Relaxed structures: Cu(001) on ZnF2(100) (rutile structure)

The metal film is strained to fit the substrate, and the learned potential PET-MAD placed it. DFT then relaxed the substrate's upper half and the film's two nearest planes, with the rest of the film rigid.

The interface (48 Cu, 40 F and 20 Zn atoms), relaxed in r2SCAN+rVV10:
108
Lattice="-4.6829 -6.2368 0 9.3658 -3.1184 0 0 0 27.5824" pbc="T T F"
F -2.964 -6.24 5.5
F 1.719 -6.24 5.5
F 6.402 -6.24 5.5
F 1.719 -3.122 5.5
F 6.402 -3.122 5.5
Zn 2.293 -7.799 6.481
Zn -2.39 -4.681 6.481
Zn 2.293 -4.681 6.481
Zn 6.976 -4.681 6.481
Zn 2.293 -1.563 6.481
F -1.305 -6.238 7.346
F 3.378 -6.238 7.346
F -1.305 -3.12 7.346
F 3.378 -3.12 7.346
F 8.061 -3.12 7.346
F 0.972 -7.797 7.964
F 5.655 -7.797 7.964
F 0.972 -4.678 7.964
F 5.655 -4.678 7.964
F 0.972 -1.56 7.964
Zn -0.002 -6.237 8.852
Zn 4.681 -6.237 8.852
Zn -0.002 -3.119 8.852
Zn 4.681 -3.119 8.852
Zn 9.364 -3.119 8.852
F 3.759 -7.796 9.776
F -0.923 -4.678 9.776
F 3.76 -4.678 9.776
F -0.923 -1.559 9.776
F 3.759 -1.559 9.776
F -3.286 -6.238 10.348
F 1.376 -6.23 10.321
F 6.063 -6.243 10.345
F 1.386 -3.094 10.335
F 6.061 -3.117 10.321
Zn 2.328 -7.789 11.21
Zn -2.298 -4.684 11.225
Zn 2.324 -4.663 11.207
Zn 7.018 -4.67 11.203
Zn 2.4 -1.548 11.252
F 3.364 -6.223 11.967
F -1.325 -3.09 12.021
F 3.376 -3.143 12.021
F 8.055 -3.111 11.966
F -1.29 -6.22 12.06
F 0.993 -7.8 12.745
F 5.743 -7.776 12.775
F 1.01 -4.662 12.764
F 5.693 -4.651 12.779
F 1.008 -1.551 12.752
Zn 4.675 -9.326 13.494
Zn 4.658 -6.217 13.482
Zn -0.026 -3.088 13.548
Zn 4.639 -3.101 13.623
Zn 0.035 -6.249 13.681
F 3.524 -7.774 14.091
F 3.46 -4.742 14.232
F -1.145 -4.612 14.236
F 8.195 -4.575 14.202
F 3.396 -1.592 14.151
Cu 2.029 -4.629 16
Cu 3.62 -7.718 16.117
Cu 1.238 -6.938 16.058
Cu -1.06 -6.153 16.143
Cu 6.696 -6.234 16.102
Cu -3.43 -5.432 16.108
Cu 4.468 -5.352 16.107
Cu 7.468 -3.876 16.061
Cu -0.247 -3.813 16.124
Cu 5.22 -3.015 16.148
Cu 2.833 -2.278 16.054
Cu 0.524 -1.504 16.098
Cu 5.166 -6.951 17.902
Cu 2.841 -6.152 17.88
Cu 0.518 -5.391 17.903
Cu -1.845 -4.613 17.917
Cu 5.974 -4.606 17.914
Cu 3.606 -3.824 17.886
Cu 1.299 -3.055 17.878
Cu 9.067 -3.072 17.89
Cu -1.067 -2.285 17.894
Cu 6.766 -2.261 17.898
Cu 4.397 -1.492 17.915
Cu 2.064 -0.715 17.903
Cu 3.624 -7.728 19.747
Cu 1.283 -6.948 19.747
Cu -1.059 -6.169 19.747
Cu 6.746 -6.169 19.747
Cu -3.4 -5.389 19.747
Cu 4.405 -5.389 19.747
Cu 2.063 -4.609 19.747
Cu -0.278 -3.83 19.747
Cu 7.526 -3.83 19.747
Cu 5.185 -3.05 19.747
Cu 2.844 -2.271 19.747
Cu 0.502 -1.491 19.747
Cu 5.185 -6.948 21.527
Cu 2.843 -6.169 21.527
Cu 0.502 -5.389 21.527
Cu -1.839 -4.609 21.527
Cu 5.965 -4.609 21.527
Cu 3.624 -3.83 21.527
Cu 1.283 -3.05 21.527
Cu 9.087 -3.05 21.527
Cu -1.059 -2.271 21.527
Cu 6.746 -2.271 21.527
Cu 4.404 -1.491 21.527
Cu 2.063 -0.711 21.527

The substrate's slab alone (40 F and 20 Zn atoms), relaxed in r2SCAN+rVV10:
60
Lattice="-4.6829 -6.2368 0 9.3658 -3.1184 0 0 0 27.5824" pbc="T T F"
F -2.964 -6.24 5.5
F 1.719 -6.24 5.5
F 6.402 -6.24 5.5
F 1.719 -3.122 5.5
F 6.402 -3.122 5.5
Zn 2.293 -7.799 6.48
Zn -2.39 -4.681 6.48
Zn 2.293 -4.681 6.48
Zn 6.976 -4.681 6.48
Zn 2.293 -1.563 6.48
F -1.305 -6.238 7.346
F 3.378 -6.238 7.346
F -1.305 -3.12 7.346
F 3.378 -3.12 7.346
F 8.061 -3.12 7.346
F 0.972 -7.797 7.964
F 5.655 -7.797 7.964
F 0.972 -4.678 7.964
F 5.655 -4.678 7.964
F 0.972 -1.56 7.964
Zn -0.002 -6.237 8.852
Zn 4.681 -6.237 8.852
Zn -0.002 -3.119 8.852
Zn 4.681 -3.119 8.852
Zn 9.364 -3.119 8.852
F 3.759 -7.796 9.776
F -0.923 -4.678 9.776
F 3.76 -4.678 9.776
F -0.923 -1.559 9.776
F 3.759 -1.559 9.776
F -3.265 -6.237 10.27
F 1.418 -6.237 10.27
F 6.101 -6.237 10.27
F 1.418 -3.118 10.27
F 6.101 -3.118 10.27
Zn 2.339 -7.797 11.193
Zn -2.344 -4.678 11.193
Zn 2.339 -4.678 11.193
Zn 7.022 -4.678 11.193
Zn 2.339 -1.56 11.193
F -1.37 -6.238 12.081
F 3.313 -6.238 12.081
F -1.37 -3.12 12.081
F 3.313 -3.12 12.081
F 7.996 -3.12 12.081
F 1.036 -7.798 12.697
F 5.718 -7.798 12.697
F 1.035 -4.679 12.697
F 5.718 -4.679 12.697
F 1.035 -1.561 12.697
Zn -0.048 -6.24 13.563
Zn 4.635 -6.24 13.563
Zn -0.048 -3.122 13.563
Zn 4.635 -3.122 13.563
Zn 9.318 -3.122 13.563
F 4.064 -7.8 14.545
F -0.619 -4.681 14.545
F 4.064 -4.681 14.545
F -0.619 -1.563 14.545
F 4.064 -1.563 14.545

The strained film alone (48 Cu atoms), relaxed in r2SCAN+rVV10:
48
Lattice="-4.6829 -6.2368 0 9.3658 -3.1184 0 0 0 27.5824" pbc="T T F"
Cu 3.737 -7.721 16.74
Cu 1.396 -6.942 16.74
Cu -0.946 -6.162 16.74
Cu 6.859 -6.162 16.74
Cu -3.287 -5.382 16.74
Cu 4.518 -5.382 16.74
Cu 2.176 -4.603 16.74
Cu -0.165 -3.823 16.74
Cu 7.64 -3.823 16.74
Cu 5.298 -3.044 16.74
Cu 2.957 -2.264 16.74
Cu 0.615 -1.484 16.74
Cu 4.517 -9.279 18.528
Cu 2.175 -8.5 18.528
Cu -0.166 -7.72 18.528
Cu -2.508 -6.941 18.528
Cu 5.297 -6.941 18.528
Cu 2.956 -6.161 18.528
Cu 0.614 -5.381 18.528
Cu -1.727 -4.602 18.528
Cu 6.078 -4.602 18.528
Cu 3.736 -3.822 18.528
Cu 1.395 -3.043 18.528
Cu -0.947 -2.263 18.528
Cu 3.736 -7.719 20.381
Cu 1.395 -6.939 20.381
Cu -0.947 -6.16 20.381
Cu 6.858 -6.16 20.381
Cu -3.288 -5.38 20.381
Cu 4.516 -5.38 20.381
Cu 2.175 -4.6 20.381
Cu -0.166 -3.821 20.381
Cu 7.638 -3.821 20.381
Cu 5.297 -3.041 20.381
Cu 2.956 -2.262 20.381
Cu 0.614 -1.482 20.381
Cu 4.517 -9.278 22.161
Cu 2.175 -8.498 22.161
Cu -0.166 -7.719 22.161
Cu -2.508 -6.939 22.161
Cu 5.297 -6.939 22.161
Cu 2.955 -6.16 22.161
Cu 0.614 -5.38 22.161
Cu -1.727 -4.6 22.161
Cu 6.077 -4.6 22.161
Cu 3.736 -3.821 22.161
Cu 1.395 -3.041 22.161
Cu -0.947 -2.262 22.161
